Relaxed structures: Pm-3m TbZn(100) on Fm-3m KF(100)

9 cells of TbZn(100) on 8 of KF(100), with [001] along [001]; the film is strained by −0.8% and −0.8% in the plane and +0.8% along its normal. The learned potential PET-MAD placed the film on the substrate, for up to three pairs of terminations. DFT then relaxed up to 6 Å on each side of the interface, with the rest of the substrate held and the rest of the film rigid, and the same atoms of each slab alone.

The interface (56 F, 56 K, 36 Tb and 36 Zn atoms), relaxed in r2SCAN+rVV10:
184
Lattice="7.4622 7.4622 0 -7.4622 7.4622 0 0 0 46.08" pbc="T T F"
K 0 0 7.1
F -1.866 1.864 7.123
F 1.865 1.864 7.123
K -3.731 3.731 7.1
K 0 3.731 7.1
K 3.731 3.731 7.1
F -5.597 5.595 7.123
F -1.866 5.595 7.123
F 1.865 5.595 7.123
F 5.597 5.595 7.123
K -3.731 7.462 7.1
K 0 7.462 7.1
K 3.731 7.462 7.1
F -1.866 9.326 7.123
F 1.865 9.326 7.123
K 0 11.193 7.1
F 0.004 0.005 9.734
K -1.857 1.873 9.746
F -3.728 3.736 9.734
F 0.004 3.736 9.734
F 3.735 3.736 9.734
K -5.588 5.604 9.746
K -1.857 5.604 9.746
K 1.875 5.604 9.746
F -3.728 7.468 9.734
F 0.004 7.468 9.734
F 3.735 7.468 9.734
K -5.588 9.335 9.746
K -1.856 9.335 9.746
K 1.875 9.335 9.746
F 0.004 11.199 9.734
K -1.857 13.066 9.746
K 0 0 12.39
F -1.866 1.866 12.39
F 1.866 1.866 12.39
K -3.731 3.731 12.39
K 0 3.731 12.39
K 3.731 3.731 12.39
F -5.597 5.597 12.39
F -1.866 5.597 12.39
F 1.866 5.597 12.39
F 5.597 5.597 12.39
K -3.731 7.462 12.39
K 0 7.462 12.39
K 3.731 7.462 12.39
F -1.866 9.328 12.39
F 1.866 9.328 12.39
K 0 11.193 12.39
F 0 0 15.028
K -1.866 1.866 15.028
K 1.866 1.866 15.028
F -3.731 3.731 15.028
F 0 3.731 15.028
F 3.731 3.731 15.028
K -5.597 5.597 15.028
K -1.866 5.597 15.028
K 1.866 5.597 15.028
K 5.597 5.597 15.028
F -3.731 7.462 15.028
F 0 7.462 15.028
F 3.731 7.462 15.028
K -1.866 9.328 15.028
K 1.866 9.328 15.028
F 0 11.193 15.028
K 0 0 17.667
F -1.866 1.866 17.667
F 1.866 1.866 17.667
K -3.731 3.731 17.667
K 0 3.731 17.667
K 3.731 3.731 17.667
F -5.597 5.597 17.667
F -1.866 5.597 17.667
F 1.866 5.597 17.667
F 5.597 5.597 17.667
K -3.731 7.462 17.667
K 0 7.462 17.667
K 3.731 7.462 17.667
F -1.866 9.328 17.667
F 1.866 9.328 17.667
K 0 11.193 17.667
F 0 7.461 20.25
K -1.874 1.878 20.328
K 1.882 1.881 20.327
F -3.731 3.73 20.306
K -5.582 5.584 20.327
K -1.845 5.615 20.273
K 1.848 5.617 20.273
K -1.843 9.307 20.274
K 1.846 9.306 20.274
F -3.726 11.197 20.306
K -1.873 13.049 20.327
F 0.002 3.643 20.372
F -3.818 7.463 20.373
F 3.822 7.463 20.373
F 0.002 11.282 20.376
F 0.004 0.003 20.75
F -1.897 5.555 22.723
F 1.903 5.557 22.724
F -1.895 9.355 22.725
F 1.903 9.353 22.726
K -3.722 11.192 23.032
K 3.738 11.181 23.034
K 0.003 7.455 23.062
K 0.003 3.896 23.223
K -3.558 7.456 23.219
K 3.567 7.455 23.222
K 0.005 11.018 23.221
K -7.448 7.46 23.553
F -2.027 2.046 24.078
F -5.394 5.41 24.082
F -5.394 9.503 24.081
F -2.029 12.865 24.079
Tb -2.332 2.353 26.309
Tb -5.073 5.096 26.308
Tb -5.074 9.815 26.308
Tb -2.332 12.557 26.308
Tb 0.034 5.053 26.882
Tb -2.369 7.455 26.88
Tb 2.436 7.455 26.884
Tb 0.034 9.858 26.882
Tb -7.431 7.455 27.064
Zn -2.599 4.824 28.218
Zn 2.665 4.823 28.222
Zn -2.599 10.087 28.218
Zn 2.664 10.087 28.223
Zn 0.031 2.552 28.306
Zn -4.87 7.456 28.305
Zn 4.938 7.455 28.311
Zn 0.031 12.36 28.307
Zn 0.032 7.456 28.603
Tb -2.435 2.462 30.103
Tb -4.96 4.988 30.101
Tb -4.961 9.924 30.102
Tb -2.436 12.449 30.104
Tb 0.032 4.952 30.192
Tb -7.428 7.455 30.223
Tb -2.471 7.455 30.192
Tb 2.536 7.455 30.192
Tb 0.032 9.96 30.192
Zn 0.033 2.48 31.921
Zn -2.454 4.968 31.921
Zn 2.521 4.968 31.921
Zn -4.942 7.455 31.921
Zn 0.033 7.455 31.921
Zn 5.008 7.455 31.921
Zn -2.454 9.942 31.921
Zn 2.521 9.942 31.921
Zn 0.033 12.43 31.921
Tb -2.454 2.48 33.709
Tb -4.942 4.968 33.709
Tb 0.033 4.968 33.709
Tb -7.429 7.455 33.709
Tb -2.454 7.455 33.709
Tb 2.521 7.455 33.709
Tb -4.942 9.942 33.709
Tb 0.033 9.942 33.709
Tb -2.454 12.43 33.709
Zn 0.036 2.482 35.492
Zn -2.452 4.97 35.492
Zn 2.523 4.97 35.492
Zn -4.939 7.457 35.492
Zn 0.036 7.457 35.492
Zn 5.011 7.457 35.492
Zn -2.452 9.944 35.492
Zn 2.523 9.944 35.492
Zn 0.036 12.432 35.492
Tb -2.455 2.475 37.295
Tb -4.942 4.962 37.295
Tb 0.032 4.962 37.295
Tb -7.43 7.45 37.295
Tb -2.455 7.45 37.295
Tb 2.52 7.45 37.295
Tb -4.942 9.937 37.295
Tb 0.032 9.937 37.295
Tb -2.455 12.425 37.295
Zn 0.035 2.476 38.932
Zn -2.453 4.963 38.932
Zn 2.522 4.963 38.932
Zn -4.94 7.45 38.932
Zn 0.035 7.45 38.932
Zn 5.01 7.451 38.932
Zn -2.453 9.938 38.932
Zn 2.522 9.938 38.932
Zn 0.035 12.425 38.932

The strained slab of Pm-3m TbZn(100) alone (36 Tb and 36 Zn atoms), relaxed in r2SCAN+rVV10:
72
Lattice="7.4622 7.4622 0 -7.4622 7.4622 0 0 0 25.6" pbc="T T F"
Tb -2.452 2.48 6.744
Tb -4.94 4.968 6.745
Tb 0.036 4.967 6.745
Tb -7.427 7.455 6.744
Tb -2.452 7.455 6.744
Tb 2.523 7.454 6.744
Tb -4.939 9.943 6.744
Tb 0.035 9.944 6.744
Tb -2.452 12.43 6.744
Zn 0.035 2.48 8.386
Zn -2.452 4.968 8.385
Zn 2.523 4.968 8.386
Zn -4.94 7.456 8.386
Zn 0.035 7.455 8.383
Zn 5.011 7.455 8.384
Zn -2.453 9.942 8.386
Zn 2.523 9.941 8.383
Zn 0.035 12.431 8.386
Tb -2.452 2.481 10.183
Tb -4.94 4.967 10.182
Tb 0.035 4.97 10.183
Tb -7.427 7.456 10.184
Tb -2.454 7.455 10.183
Tb 2.524 7.455 10.183
Tb -4.94 9.944 10.184
Tb 0.035 9.941 10.183
Tb -2.451 12.43 10.183
Zn 0.035 2.481 11.943
Zn -2.453 4.968 11.943
Zn 2.522 4.968 11.943
Zn -4.94 7.456 11.943
Zn 0.035 7.456 11.943
Zn 5.009 7.455 11.943
Zn -2.453 9.943 11.943
Zn 2.522 9.943 11.943
Zn 0.035 12.43 11.943
Tb -2.453 2.481 13.731
Tb -4.94 4.968 13.731
Tb 0.035 4.968 13.731
Tb -7.428 7.455 13.731
Tb -2.453 7.455 13.731
Tb 2.522 7.456 13.731
Tb -4.94 9.943 13.731
Tb 0.035 9.943 13.731
Tb -2.453 12.43 13.731
Zn 0.037 2.483 15.514
Zn -2.45 4.97 15.514
Zn 2.525 4.97 15.514
Zn -4.938 7.457 15.514
Zn 0.037 7.457 15.514
Zn 5.012 7.457 15.514
Zn -2.45 9.945 15.514
Zn 2.525 9.945 15.514
Zn 0.037 12.432 15.514
Tb -2.454 2.475 17.317
Tb -4.941 4.963 17.317
Tb 0.034 4.963 17.317
Tb -7.428 7.45 17.317
Tb -2.454 7.45 17.317
Tb 2.521 7.45 17.317
Tb -4.941 9.938 17.317
Tb 0.034 9.938 17.317
Tb -2.454 12.425 17.317
Zn 0.036 2.476 18.954
Zn -2.451 4.964 18.954
Zn 2.524 4.964 18.954
Zn -4.939 7.451 18.954
Zn 0.036 7.451 18.954
Zn 5.011 7.451 18.954
Zn -2.451 9.938 18.954
Zn 2.524 9.938 18.954
Zn 0.036 12.426 18.954

The interface (56 F, 56 K, 36 Tb and 36 Zn atoms), relaxed in r2SCAN+rVV10:
184
Lattice="7.4622 7.4622 0 -7.4622 7.4622 0 0 0 44.8" pbc="T T F"
K 0 0 6.886
F -1.866 1.864 6.908
F 1.865 1.864 6.908
K -3.731 3.731 6.886
K 0 3.731 6.886
K 3.731 3.731 6.886
F -5.597 5.595 6.908
F -1.866 5.595 6.908
F 1.865 5.595 6.908
F 5.597 5.595 6.908
K -3.731 7.462 6.886
K 0 7.462 6.886
K 3.731 7.462 6.886
F -1.866 9.326 6.908
F 1.865 9.326 6.908
K 0 11.193 6.886
F 0.004 0.005 9.52
K -1.857 1.873 9.532
F -3.728 3.736 9.52
F 0.004 3.736 9.52
F 3.735 3.736 9.52
K -5.588 5.604 9.532
K -1.857 5.604 9.532
K 1.875 5.604 9.532
F -3.728 7.468 9.52
F 0.004 7.468 9.52
F 3.735 7.468 9.52
K -5.588 9.335 9.532
K -1.856 9.335 9.532
K 1.875 9.335 9.532
F 0.004 11.199 9.52
K -1.857 13.066 9.532
K 0 0 12.176
F -1.866 1.866 12.176
F 1.866 1.866 12.176
K -3.731 3.731 12.176
K 0 3.731 12.176
K 3.731 3.731 12.176
F -5.597 5.597 12.176
F -1.866 5.597 12.176
F 1.866 5.597 12.176
F 5.597 5.597 12.176
K -3.731 7.462 12.176
K 0 7.462 12.176
K 3.731 7.462 12.176
F -1.866 9.328 12.176
F 1.866 9.328 12.176
K 0 11.193 12.176
F 0 0 14.814
K -1.866 1.866 14.814
K 1.866 1.866 14.814
F -3.731 3.731 14.814
F 0 3.731 14.814
F 3.731 3.731 14.814
K -5.597 5.597 14.814
K -1.866 5.597 14.814
K 1.866 5.597 14.814
K 5.597 5.597 14.814
F -3.731 7.462 14.814
F 0 7.462 14.814
F 3.731 7.462 14.814
K -1.866 9.328 14.814
K 1.866 9.328 14.814
F 0 11.193 14.814
K 0 0 17.453
F -1.866 1.866 17.453
F 1.866 1.866 17.453
K -3.731 3.731 17.453
K 0 3.731 17.453
K 3.731 3.731 17.453
F -5.597 5.597 17.453
F -1.866 5.597 17.453
F 1.866 5.597 17.453
F 5.597 5.597 17.453
K -3.731 7.462 17.453
K 0 7.462 17.453
K 3.731 7.462 17.453
F -1.866 9.328 17.453
F 1.866 9.328 17.453
K 0 11.193 17.453
K 1.881 5.583 20.044
K -5.582 9.336 20.044
K -1.871 9.336 20.044
F -3.726 11.19 20.047
K -1.872 13.045 20.044
K -1.837 1.839 20.141
F -0.055 3.729 20.096
K -5.615 5.617 20.14
K -1.838 5.617 20.14
F -3.726 7.4 20.095
F -7.457 7.459 20.111
F 0.004 7.458 20.111
F 3.736 7.519 20.097
K 1.847 9.301 20.141
F 0.065 11.191 20.096
F -3.727 3.728 20.168
F 1.85 5.617 22.518
F -5.613 9.298 22.517
F -1.83 9.298 22.517
F -1.831 13.078 22.517
K -3.721 3.723 22.762
K 0.13 3.728 22.767
K 3.741 7.335 22.768
K -3.722 7.578 22.764
K -3.721 11.185 22.808
K -0.11 11.19 22.767
K -7.45 7.454 22.868
K 0.007 7.455 22.869
F -1.841 1.845 23.033
F -5.596 5.601 23.042
F -1.846 5.602 23.04
F 1.863 9.308 23.035
Zn -1.841 1.852 25.146
Zn 1.867 9.315 25.148
Zn -5.581 5.597 25.158
Zn -1.857 5.597 25.155
Zn 1.517 3.696 25.745
Zn 3.75 5.928 25.742
Zn -1.481 11.158 25.747
Zn -3.713 8.922 25.751
Zn 3.746 11.173 25.867
Tb 1.213 6.239 27.255
Tb -6.259 8.621 27.25
Tb -1.168 8.62 27.252
Tb 3.748 8.616 27.347
Tb -1.178 13.702 27.255
Tb -1.163 3.706 27.353
Tb -3.715 6.255 27.363
Tb 1.197 11.168 27.356
Tb -3.714 11.162 27.482
Zn 3.749 11.16 29.001
Zn 1.242 3.702 29.093
Zn -1.202 6.21 29.147
Zn 3.748 6.211 29.091
Zn -3.714 8.661 29.094
Zn 1.244 8.657 29.143
Zn 6.253 8.658 29.142
Zn -1.208 11.165 29.094
Zn 1.237 13.673 29.147
Tb -1.226 3.703 30.888
Tb -3.714 6.19 30.888
Tb 1.261 6.19 30.888
Tb -6.201 8.678 30.888
Tb -1.226 8.678 30.888
Tb 3.748 8.678 30.888
Tb -3.714 11.165 30.888
Tb 1.261 11.165 30.888
Tb -1.226 13.652 30.888
Zn 1.261 3.703 32.675
Zn -1.226 6.19 32.675
Zn 3.748 6.19 32.675
Zn -3.714 8.678 32.675
Zn 1.261 8.678 32.675
Zn 6.236 8.678 32.675
Zn -1.226 11.165 32.675
Zn 3.748 11.165 32.675
Zn 1.261 13.652 32.675
Tb -1.226 3.701 34.451
Tb -3.713 6.188 34.451
Tb 1.262 6.188 34.451
Tb -6.201 8.676 34.451
Tb -1.226 8.676 34.451
Tb 3.749 8.676 34.451
Tb -3.713 11.163 34.451
Tb 1.261 11.163 34.451
Tb -1.226 13.65 34.451
Zn 1.261 3.701 36.305
Zn -1.226 6.189 36.305
Zn 3.749 6.189 36.305
Zn -3.713 8.676 36.305
Zn 1.261 8.676 36.305
Zn 6.236 8.676 36.305
Zn -1.226 11.163 36.305
Zn 3.749 11.163 36.305
Zn 1.261 13.651 36.305
Tb -1.226 3.696 37.964
Tb -3.714 6.183 37.964
Tb 1.261 6.183 37.964
Tb -6.201 8.67 37.964
Tb -1.226 8.67 37.964
Tb 3.748 8.67 37.964
Tb -3.714 11.158 37.964
Tb 1.261 11.158 37.964
Tb -1.226 13.645 37.964

The strained slab of Pm-3m TbZn(100) alone (36 Tb and 36 Zn atoms), relaxed in r2SCAN+rVV10:
72
Lattice="7.4622 7.4622 0 -7.4622 7.4622 0 0 0 25.6" pbc="T T F"
Zn -1.204 1.206 6.556
Zn -3.711 3.71 6.554
Zn 1.284 3.692 6.561
Zn -1.224 6.196 6.557
Zn 3.755 6.162 6.559
Zn -3.715 8.69 6.562
Zn 1.251 8.673 6.555
Zn -1.242 11.163 6.561
Zn 1.26 13.662 6.559
Tb -1.222 3.7 8.278
Tb -3.711 6.19 8.283
Tb 1.264 6.188 8.283
Tb -6.197 8.675 8.294
Tb -1.224 8.675 8.289
Tb 3.752 8.674 8.272
Tb -3.71 11.162 8.3
Tb 1.263 11.163 8.278
Tb -1.223 13.65 8.288
Zn 1.259 3.704 10.104
Zn -1.223 6.186 10.099
Zn 3.75 6.196 10.101
Zn -3.709 8.671 10.107
Zn 1.269 8.677 10.096
Zn 6.233 8.679 10.099
Zn -1.217 11.163 10.104
Zn 3.752 11.16 10.093
Zn 1.266 13.646 10.101
Tb -1.223 3.701 11.882
Tb -3.71 6.188 11.882
Tb 1.264 6.188 11.882
Tb -6.198 8.676 11.882
Tb -1.223 8.676 11.882
Tb 3.752 8.676 11.882
Tb -3.71 11.163 11.882
Tb 1.265 11.163 11.882
Tb -1.223 13.65 11.882
Zn 1.265 3.701 13.669
Zn -1.223 6.188 13.669
Zn 3.752 6.188 13.669
Zn -3.71 8.676 13.669
Zn 1.264 8.676 13.669
Zn 6.239 8.676 13.669
Zn -1.223 11.163 13.669
Zn 3.752 11.163 13.669
Zn 1.264 13.65 13.669
Tb -1.222 3.699 15.445
Tb -3.71 6.187 15.445
Tb 1.265 6.187 15.445
Tb -6.197 8.674 15.445
Tb -1.222 8.674 15.445
Tb 3.752 8.674 15.445
Tb -3.71 11.161 15.445
Tb 1.265 11.161 15.445
Tb -1.222 13.649 15.445
Zn 1.265 3.699 17.299
Zn -1.223 6.187 17.299
Zn 3.752 6.187 17.299
Zn -3.71 8.674 17.299
Zn 1.265 8.674 17.299
Zn 6.24 8.674 17.299
Zn -1.223 11.162 17.299
Zn 3.752 11.162 17.299
Zn 1.265 13.649 17.299
Tb -1.223 3.694 18.958
Tb -3.71 6.181 18.958
Tb 1.265 6.181 18.958
Tb -6.198 8.668 18.958
Tb -1.223 8.668 18.958
Tb 3.752 8.668 18.958
Tb -3.71 11.156 18.958
Tb 1.265 11.156 18.958
Tb -1.223 13.643 18.958
